Relaxed structures: Pa-3 ZnSe2(110) on I41/amd HfSiO4(101)

1 cell of ZnSe2(110) on 2 of HfSiO4(101), with [001] along [010]; the film is strained by +4.4% and −0.2% in the plane and −1.4% along its normal. The learned potential PET-MAD placed the film on the substrate, for up to three pairs of terminations. DFT then relaxed up to 6 Å on each side of the interface, with the rest of the substrate held and the rest of the film rigid, and the same atoms of each slab alone.

The interface (20 Hf, 80 O, 40 Se, 20 Si and 20 Zn atoms), relaxed in r2SCAN+rVV10:
180
Lattice="-3.8999 5.2712 0 -7.1246 -5.2712 0 0 0 57.6" pbc="T T F"
O -7.156 -3.673 6.775
O -9.506 -0.499 6.774
O -3.993 -0.499 6.774
O -5.543 1.598 6.775
Hf -8.136 -1.942 6.944
Hf -2.623 -1.941 6.944
O -8.148 2.126 7.234
O -2.636 2.126 7.234
Si -10.746 0.205 7.515
Si -5.234 0.205 7.515
O -6.575 -0.786 7.592
O -1.063 -0.786 7.592
Si -4.17 -3.084 8.812
Si -2.558 2.187 8.812
O -8.348 -2.097 8.958
O -2.836 -2.097 8.958
O -6.721 -4.971 9.194
O -5.108 0.3 9.194
O -5.437 -2.504 9.622
O -7.887 0.805 9.622
O -2.375 0.805 9.622
O -3.824 2.768 9.622
Hf -6.819 -0.966 9.909
Hf -1.307 -0.966 9.909
Hf -5.735 -4.242 10.983
Hf -4.123 1.03 10.983
O -7.164 -2.734 11.332
O -8.611 -0.78 11.332
O -3.099 -0.78 11.332
O -5.552 2.537 11.332
O -5.858 -0.256 11.595
O -0.346 -0.256 11.595
O -4.267 -3.157 12.086
Si -8.475 -2.192 12.106
Si -2.963 -2.192 12.106
O -2.654 2.115 12.086
O -6.027 -4.459 13.228
Si -5.719 -0.153 13.208
Si -0.207 -0.153 13.208
O -4.415 0.812 13.228
O -8.336 -2.089 13.719
O -2.823 -2.089 13.719
O -5.58 -1.559 14.005
O -7.023 0.392 14.005
O -1.51 0.392 14.005
O -3.967 3.712 14.005
Hf -4.575 -3.385 14.311
Hf -2.963 1.886 14.311
Hf -7.331 -1.346 15.414
Hf -1.819 -1.346 15.414
O -6.327 -3.171 15.72
O -8.783 0.149 15.72
O -3.271 0.149 15.72
O -4.714 2.1 15.72
O -3.571 -2.642 16.007
O -1.958 2.629 16.007
Si -6.187 -4.578 16.517
O -5.879 -0.271 16.497
O -0.367 -0.271 16.497
Si -4.575 0.693 16.517
Si -8.944 -2.539 17.62
Si -3.431 -2.539 17.62
O -7.64 -1.574 17.639
O -2.127 -1.574 17.639
O -6.048 -4.475 18.13
O -4.436 0.796 18.13
O -4.735 -1.994 18.416
O -7.192 1.326 18.416
O -1.68 1.326 18.416
O -3.123 3.277 18.416
Hf -6.187 -0.5 18.723
Hf -0.675 -0.5 18.723
Hf -5.044 -3.732 19.826
Hf -3.431 1.54 19.826
O -6.496 -2.237 20.132
O -7.939 -0.286 20.132
O -2.427 -0.286 20.132
O -4.883 3.034 20.132
O -6.795 -5.027 20.418
O -5.183 0.244 20.418
O -3.592 -2.657 20.909
Si -7.8 -1.692 20.928
Si -2.288 -1.692 20.928
O -1.979 2.614 20.909
Si -6.656 -4.925 22.031
Si -5.044 0.347 22.031
O -5.352 -3.96 22.051
O -3.74 1.311 22.051
O -2.161 -1.599 22.546
O -7.674 -1.601 22.555
O -4.908 -1.063 22.814
O -6.362 0.883 22.802
O -0.843 0.888 22.811
O -3.304 4.198 22.805
Hf -3.897 -2.878 23.142
Hf -2.278 2.387 23.164
Hf -6.704 -0.851 24.232
Hf -5.07 4.371 24.219
O -5.665 -2.64 24.525
O -2.57 0.629 24.539
O -8.111 0.667 24.499
O -4.009 2.592 24.531
O -6.761 3.034 24.909
O -8.477 -2.07 24.967
O -6.805 -5.025 25.181
O -5.195 0.254 25.206
Si -5.483 -4.036 25.31
Si -3.847 1.204 25.348
O -5.303 4.142 26.491
Si -8.339 -1.974 26.633
O -6.993 -1.003 26.581
Si -6.643 3.142 26.563
O -9.282 1.274 26.893
O -3.763 1.257 26.939
Hf -7.052 -5.122 27.228
O -4.032 -1.434 27.211
O -8.018 -3.396 27.296
Hf -5.373 0.03 27.276
O -6.338 1.816 27.445
O -9.557 -1.327 27.51
Se -1.793 -0.486 29.212
Se -5.92 -3.115 29.925
Se -5.492 -0.756 30.079
Zn -3.867 3.199 30.127
Zn -7.717 1.017 30.468
Se -2.35 1.175 30.849
Se -6.036 2.561 31.286
Zn -7.248 -3.39 32.094
Se -8.139 -0.702 32.191
Zn -3.943 -0.467 32.246
Se -3.377 4.502 32.243
Se -5.389 1.364 33.262
Se -5.167 -2.558 33.418
Se -2.39 -0.514 34.357
Zn -7.55 0.559 34.428
Se -1.622 1.73 34.363
Zn -3.896 3.167 34.416
Se -5.991 -1.472 35.358
Se -9.721 -0.157 35.613
Zn -7.356 -3.341 36.581
Zn -3.795 -0.704 36.581
Se -6.934 1.917 36.583
Se -4.556 1.943 36.579
Se -8.896 -1.257 37.543
Se -1.603 0.065 37.807
Se -5.943 -3.149 38.77
Se -5.208 -0.9 38.772
Zn -7.528 0.61 38.77
Zn -3.966 3.248 38.77
Se -2.428 1.163 39.737
Se -6.158 2.479 39.992
Zn -7.358 -3.34 40.96
Se -8.119 -0.692 40.958
Zn -3.793 -0.706 40.96
Se -3.372 4.553 40.962
Se -5.334 1.379 41.922
Se -5.165 -2.571 42.186
Se -2.381 -0.514 43.149
Zn -7.528 0.613 43.149
Zn -3.966 3.246 43.149
Se -1.646 1.736 43.151
Se -5.991 -1.472 44.116
Se -9.721 -0.157 44.372
Zn -7.356 -3.341 45.339
Zn -3.795 -0.704 45.339
Se -6.934 1.917 45.341
Se -4.556 1.943 45.337
Se -8.912 -1.255 46.312
Se -1.613 0.058 46.5
Se -5.259 -0.916 47.394
Se -5.859 -3.205 47.5
Zn -4.086 3.427 47.613
Zn -7.52 0.531 47.678
Se -2.521 1.164 48.405
Se -6.179 2.366 48.973
Zn -7.558 -3.19 49.237
Zn -3.946 -0.545 49.411
Se -10.536 -0.583 49.722
Se -8.153 -0.809 49.815
Se -5.141 1.118 50.735

The strained slab of Pa-3 ZnSe2(110) alone (40 Se and 20 Zn atoms), relaxed in r2SCAN+rVV10:
60
Lattice="-3.8999 5.2712 0 -7.1246 -5.2712 0 0 0 35.84" pbc="T T F"
Se -1.408 -0.161 7.028
Se -5.876 -3.171 7.907
Se -5.326 -0.839 8.062
Zn -4.125 3.463 8.37
Zn -7.738 0.891 8.593
Se -2.341 1.171 8.799
Se -6.168 2.546 9.373
Zn -7.309 -3.416 10.056
Zn -4.001 -0.555 10.17
Se -8.138 -0.778 10.28
Se -3.384 4.539 10.422
Se -5.38 1.366 11.274
Se -5.229 -2.614 11.479
Se -2.482 -0.528 12.37
Se -1.67 1.699 12.414
Zn -7.583 0.591 12.484
Zn -3.883 3.105 12.51
Se -6.036 -1.503 13.412
Se -9.766 -0.187 13.667
Zn -7.401 -3.372 14.635
Zn -3.84 -0.735 14.635
Se -6.979 1.887 14.637
Se -4.601 1.913 14.633
Se -8.941 -1.287 15.597
Se -1.648 0.035 15.861
Se -5.988 -3.179 16.824
Se -5.253 -0.93 16.826
Zn -7.573 0.58 16.823
Zn -4.011 3.218 16.823
Se -2.473 1.133 17.791
Se -6.203 2.448 18.046
Zn -7.403 -3.37 19.014
Se -8.164 -0.723 19.012
Zn -3.838 -0.736 19.014
Se -3.417 4.523 19.016
Se -5.379 1.348 19.976
Se -5.21 -2.601 20.24
Se -2.426 -0.544 21.203
Zn -7.573 0.583 21.203
Se -1.691 1.706 21.205
Zn -4.011 3.215 21.203
Se -6.036 -1.503 22.17
Se -9.766 -0.187 22.425
Zn -7.401 -3.372 23.393
Zn -3.84 -0.735 23.393
Se -6.979 1.887 23.395
Se -4.601 1.913 23.391
Se -8.957 -1.285 24.366
Se -1.658 0.028 24.554
Se -5.304 -0.946 25.448
Se -5.904 -3.235 25.553
Zn -7.565 0.5 25.732
Zn -4.131 3.396 25.667
Se -2.566 1.134 26.459
Se -6.224 2.336 27.026
Zn -7.603 -3.22 27.29
Zn -3.991 -0.575 27.465
Se -3.457 4.658 27.776
Se -8.198 -0.84 27.869
Se -5.186 1.088 28.789
